Relaxed structures from a DFT study of the aqueous equilibrium [Pb(H2O)6]²⁺ + C2H7NO ⇌ [Pb(C2H7NO)(H2O)3]²⁺ + 3 H2O; ligand, in any protonation state: ethanolamine

They can include metastable forms and fragments. Learned potentials proposed many of the starting structures.

A dissolved species (2 C, 15 H, 1 N, 5 O and 1 Pb atoms, charge +2, singlet), relaxed in B3LYP-D4 in a continuum of water:
24
pbc="F F F"
Pb 0.243 0.944 -1.609
N -0.91 -0.72 -0.166
C -0.212 -1.505 0.878
C -0.041 -0.762 2.188
O 0.851 0.358 2.039
H -1.742 -0.271 0.23
H -1.262 -1.364 -0.879
H 0.765 -1.822 0.486
H -0.789 -2.416 1.106
H 0.375 -1.461 2.929
H -1.017 -0.403 2.556
O 0.919 -1.458 -2.551
O 2.348 0.357 -0.237
O -0.29 2.299 0.509
O -2.392 1.139 -2.077
H 1.165 0.639 2.913
H 0.306 -1.764 -3.239
H 1.782 -1.41 -2.995
H 1.992 0.354 0.684
H 2.975 1.096 -0.271
H 0.132 1.735 1.203
H 0.195 3.139 0.52
H -2.558 1.684 -2.863
H -2.838 1.611 -1.354

A dissolved species (2 C, 13 H, 1 N, 4 O and 1 Pb atoms, charge +2, singlet), relaxed in B3LYP-D4 in a continuum of water:
21
pbc="F F F"
Pb -0.758 -1.082 -1.017
N -0.08 0.42 0.838
C 0.841 1.494 0.418
C 1.945 0.939 -0.458
O 1.328 0.324 -1.602
H 0.36 -0.171 1.549
H -0.921 0.814 1.266
H 0.262 2.242 -0.145
H 1.292 1.998 1.288
H 2.612 1.753 -0.783
H 2.541 0.19 0.091
O -2.296 -1.758 0.993
O 1.064 -2.554 0.178
O -2.157 1.071 -1.586
H 1.986 -0.182 -2.105
H -2.845 -1.02 1.308
H -2.93 -2.445 0.732
H 1.822 -2.018 0.467
H 0.719 -2.951 0.995
H -1.752 1.892 -1.262
H -3.033 1.044 -1.166

A dissolved species (2 C, 11 H, 1 N, 3 O and 1 Pb atoms, charge +2, singlet), relaxed in B3LYP-D4 in a continuum of water:
18
pbc="F F F"
Pb 0.996 -1.033 -1.242
N -1.09 0.089 -0.54
C -0.967 1.561 -0.522
C 0.296 1.98 0.199
O 1.411 1.389 -0.494
H -1.845 -0.204 -1.166
H -1.331 -0.265 0.391
H -1.835 2.028 -0.03
H -0.935 1.912 -1.564
H 0.284 1.631 1.245
H 0.388 3.077 0.191
O 1.547 -1.233 1.18
O -0.547 -2.996 -0.6
H 1.24 -2.07 1.566
H -0.869 -2.965 0.316
H 2.221 1.488 0.032
H -0.095 -3.853 -0.679
H 1.131 -0.535 1.714

A dissolved species (2 C, 15 H, 1 N, 5 O and 1 Pb atoms, charge +2, singlet), relaxed in B3LYP-D4 in a continuum of water:
24
pbc="F F F"
Pb -1.282 -0.865 -0.894
N 1.944 0.923 0.215
C 1.954 0.379 1.6
C 1.347 -1.009 1.692
O -0.054 -1.046 1.41
H 2.395 0.274 -0.442
H 2.458 1.811 0.173
H 2.997 0.332 1.944
H 1.41 1.089 2.24
H 1.824 -1.691 0.974
H 1.532 -1.396 2.707
O -0.451 1.235 -0.872
O 1.199 -1.136 -1.913
O -2.863 0.11 0.953
O -3.152 0.362 -2.378
H -1.056 1.822 -0.392
H -3.34 -0.595 1.422
H -3.611 -0.242 -2.983
H 1.345 -2.041 -2.232
H -2.741 1.026 -2.956
H -0.54 -0.513 2.06
H 1.301 -0.579 -2.702
H -3.56 0.65 0.545
H 0.944 1.1 -0.169

A dissolved species (2 C, 17 H, 1 N, 6 O and 1 Pb atoms, charge +2, singlet), relaxed in B3LYP-D4 in a continuum of water:
27
pbc="F F F"
Pb -1.354 -0.872 -0.632
N 0.94 -0.505 0.259
C 1.277 0.578 1.209
C 1.578 1.905 0.544
O 0.404 2.454 -0.081
H 1.579 -0.481 -0.543
H 1.107 -1.408 0.711
H 0.452 0.69 1.928
H 2.178 0.302 1.782
H 1.94 2.603 1.314
H 2.37 1.782 -0.215
O -0.435 1.033 -2.249
O 0.138 -1.711 -2.716
O -0.39 -3.341 -0.025
O -1.493 -1.619 1.997
O -1.983 1.347 0.677
H -2.726 1.772 0.222
H 0.407 -0.815 -2.984
H -1.16 1.489 -2.703
H -1.042 -0.998 2.592
H -0.702 -3.34 0.897
H -0.103 1.67 -1.571
H 0.546 3.397 -0.261
H -2.415 -1.621 2.299
H -1.199 1.91 0.477
H -0.876 -4.062 -0.456
H 0.961 -2.162 -2.469

A dissolved species (2 C, 15 H, 1 N, 5 O and 1 Pb atoms, charge +2, singlet), relaxed in B3LYP-D4 in a continuum of water:
24
pbc="F F F"
Pb 1.42 -0.072 -0.369
N -0.799 -0.622 0.57
C -1.755 0.498 0.672
C -1.826 1.275 -0.627
O -0.517 1.79 -0.911
H -0.643 -1.043 1.49
H -1.179 -1.363 -0.027
H -2.764 0.136 0.925
H -1.42 1.159 1.484
H -2.157 0.622 -1.452
H -2.547 2.102 -0.524
O 2.032 -0.897 2.054
O 0.106 -1.033 -2.513
O 1.53 -2.708 -0.385
O 1.184 2.05 1.318
H 0.551 2.484 0.717
H 0.708 -1.114 -3.27
H 2.89 -1.35 2.082
H 1.277 -3.103 0.465
H 0.873 -3.038 -1.019
H -0.582 -0.416 -2.811
H 2.135 -0.13 2.64
H 1.979 2.605 1.295
H -0.495 2.168 -1.804

A dissolved species (2 C, 15 H, 1 N, 5 O and 1 Pb atoms, charge +2, singlet), relaxed in B3LYP-D4 in a continuum of water:
24
pbc="F F F"
Pb -0.141 -1.864 0.02
N -0.315 1.935 -0.338
C 1.116 2.224 -0.055
C 2.025 1.068 -0.431
O 1.781 -0.121 0.325
H -0.451 1.635 -1.313
H -0.894 2.767 -0.179
H 1.203 2.458 1.016
H 1.413 3.112 -0.63
H 1.889 0.794 -1.486
H 3.069 1.392 -0.292
O -0.674 -0.389 -2.171
O -2.637 -2.807 0.01
O 0.6 -2.277 2.525
O -1.211 -0.153 1.041
H -1.605 -0.515 -2.416
H -3.291 -2.096 -0.083
H -2.17 -0.245 0.933
H 0.491 -1.466 3.047
H -0.706 1.128 0.271
H 1.541 -2.504 2.611
H 1.955 0.039 1.267
H -2.815 -3.406 -0.733
H -0.173 -0.708 -2.94

A dissolved species (2 C, 11 H, 1 N, 3 O and 1 Pb atoms, charge +2, singlet), relaxed in B3LYP-D4 in a continuum of water:
18
pbc="F F F"
Pb 2.538 -0.57 -0.57
N -1.213 -0.267 -0.406
C -1.312 0.318 0.963
C -0.036 0.126 1.764
O 1.134 0.634 1.106
H -0.738 0.379 -1.057
H -2.14 -0.48 -0.791
H -1.565 1.382 0.858
H -2.133 -0.184 1.494
H 0.158 -0.941 1.933
H -0.155 0.62 2.74
O 0.842 -2.024 -0.473
O 0.968 0.865 -2.025
H -0.601 -1.137 -0.43
H 1.09 1.6 1.005
H 0.952 -2.729 -1.131
H 0.985 0.604 -2.961
H 1.227 1.802 -2.017

A dissolved species with 12 outer waters (2 C, 39 H, 1 N, 17 O and 1 Pb atoms, charge +2, singlet), relaxed in B3LYP-D4 in a continuum of water:
60
pbc="F F F"
Pb 0.52 0.245 -0.833
N -1.127 -0.166 0.99
C -1.99 0.978 1.339
C -2.477 1.694 0.094
O -1.319 2.159 -0.599
H -0.615 -0.488 1.813
H -1.697 -0.958 0.68
H -2.858 0.653 1.936
H -1.402 1.678 1.95
H -3.054 1.011 -0.553
H -3.123 2.54 0.377
O 2.135 -0.011 1.195
O -1.328 -1.02 -2.153
O 1.235 -2.236 -0.698
O 0.804 3.632 0.395
H -0.033 3.157 0.203
H -0.848 -1.712 -2.664
H 2.98 -0.335 0.814
H 0.74 -2.696 0.025
H 0.925 -2.655 -1.537
H -1.728 -0.39 -2.81
H 2.273 0.856 1.655
H 1.2 3.16 1.163
H -1.512 2.539 -1.49
O 1.481 3.428 -2.272
H 1.371 3.464 -1.289
H 2.011 2.633 -2.437
O -2.365 0.805 -3.84
H -2.226 0.609 -4.779
H -1.879 1.647 -3.673
O 0.253 0.796 4.226
H -0.684 1.001 4.089
H 0.371 -0.113 3.862
O -1.106 3.132 -3.103
H -1.44 3.993 -3.397
H -0.143 3.263 -2.894
O 0.945 -1.639 3.053
H 0.433 -2.294 2.535
H 1.465 -1.144 2.376
O -0.345 -3.387 1.224
H -1.192 -3.224 0.748
H -0.279 -4.349 1.321
O 0.091 -3.213 -2.984
H -0.514 -3.948 -2.705
H 0.532 -3.504 -3.796
O 3.883 -1.504 -0.316
H 4.412 -2.189 0.12
H 3.009 -1.924 -0.492
O -2.497 -2.758 -0.412
H -3.432 -2.606 -0.211
H -2.233 -2.068 -1.072
O 1.908 2.276 2.558
H 1.302 1.843 3.206
H 2.616 2.717 3.084
O -1.662 -4.965 -1.873
H -2.088 -4.26 -1.331
H -2.364 -5.3 -2.452
O 3.907 3.517 4.012
H 4.788 3.167 3.801
H 3.972 4.466 3.82

A dissolved species with 12 outer waters (2 C, 35 H, 1 N, 15 O and 1 Pb atoms, charge +2, singlet), relaxed in B3LYP-D4 in a continuum of water:
54
pbc="F F F"
Pb 1.699 0.726 -1.756
N -0.385 1.999 -1.456
C -0.123 3.438 -1.285
C 0.854 3.673 -0.15
O 2.073 2.967 -0.424
H -0.989 1.838 -2.273
H -0.88 1.621 -0.643
H -1.052 3.994 -1.076
H 0.295 3.824 -2.228
H 0.426 3.31 0.798
H 1.056 4.752 -0.052
O 1.709 0.03 0.574
O -0.04 -1.067 -1.863
H 1.88 -0.924 0.817
H -0.839 -0.91 -1.285
H 2.483 2.722 0.44
H 0.329 -1.959 -1.617
H 2.252 0.615 1.159
O 2.748 2.028 2.046
H 3.535 2.103 2.605
H 1.96 2.189 2.629
O 4.002 -3.583 2.574
H 3.847 -4.465 2.948
H 4.302 -3.05 3.328
O 0.369 2.35 3.341
H 0.321 2.093 4.274
H -0.163 1.675 2.859
O -2.169 1.446 -3.82
H -2.412 1.986 -4.587
H -1.691 0.654 -4.18
O -4.02 0.543 -2.016
H -4.484 1.304 -1.636
H -3.419 0.922 -2.704
O -2.19 -0.582 -0.329
H -2.916 -0.206 -0.886
H -2.486 -1.462 0.004
O -0.737 -0.763 -4.488
H -0.489 -0.97 -3.553
H -1.272 -1.515 -4.784
O -0.584 -2.298 2.593
H -0.67 -1.319 2.455
H -0.688 -2.446 3.545
O -0.724 0.318 1.801
H -1.395 0.162 1.096
H 0.135 0.253 1.32
O 1.823 -2.536 1.268
H 1.029 -2.56 1.855
H 2.577 -2.915 1.78
O -2.528 -3.077 0.778
H -3.362 -3.282 1.228
H -1.882 -2.897 1.503
O 1.073 -3.411 -1.181
H 0.44 -4.139 -1.087
H 1.372 -3.201 -0.26

A dissolved species with 12 outer waters (2 C, 41 H, 1 N, 18 O and 1 Pb atoms, charge +2, singlet), relaxed in B3LYP-D4 in a continuum of water:
63
pbc="F F F"
Pb 0.172 -0.083 -0.154
N -1.884 -0.419 1.174
C -2.923 0.602 0.948
C -3.192 0.789 -0.531
O -1.989 1.231 -1.174
H -1.621 -0.445 2.164
H -2.233 -1.351 0.927
H -3.867 0.328 1.448
H -2.576 1.55 1.386
H -3.52 -0.16 -0.986
H -3.992 1.535 -0.67
O 1.247 -0.377 2.252
O -1.112 -1.594 -2.132
O 0.443 -2.744 0.171
O 0.291 2.339 0.963
H -0.211 2.958 0.377
H -0.317 -2.035 -2.498
H 1.532 -1.314 2.353
H 0.985 -2.995 0.953
H -0.463 -3.111 0.266
H -1.451 -0.98 -2.821
H 0.564 -0.217 2.953
H 1.245 2.569 0.839
H -2.042 1.018 -2.141
O 3.533 -1.146 -1.689
H 2.786 -1.715 -1.977
H 3.22 -0.217 -1.791
O 1.383 -2.82 -2.351
H 1.114 -2.975 -1.41
H 1.591 -3.692 -2.719
O 2.298 -2.913 2.129
H 3.121 -2.562 1.687
H 2.583 -3.504 2.841
O -4.742 0.079 -4.517
H -5.058 -0.825 -4.36
H -5.352 0.64 -4.012
O 2.715 1.499 -1.967
H 3.276 1.954 -2.614
H 2.855 1.984 -1.12
O -2.264 -3.156 -0.213
H -2.011 -2.653 -1.024
H -2.671 -3.977 -0.526
O 3.698 0.752 2.188
H 2.78 0.409 2.35
H 4.067 0.958 3.06
O -0.759 0.133 4.002
H -0.798 1.122 3.927
H -0.621 -0.059 4.941
O -2.16 0.387 -3.723
H -1.671 0.824 -4.437
H -3.094 0.288 -4.04
O -0.789 2.774 3.424
H -0.34 2.673 2.545
H -0.196 3.33 3.952
O -1.34 3.804 -0.665
H -0.92 4.212 -1.437
H -1.65 2.916 -0.974
O 2.957 2.713 0.497
H 3.351 2.08 1.152
H 3.404 3.562 0.632
O 4.332 -1.673 0.88
H 4.035 -1.491 -0.048
H 4.247 -0.809 1.339
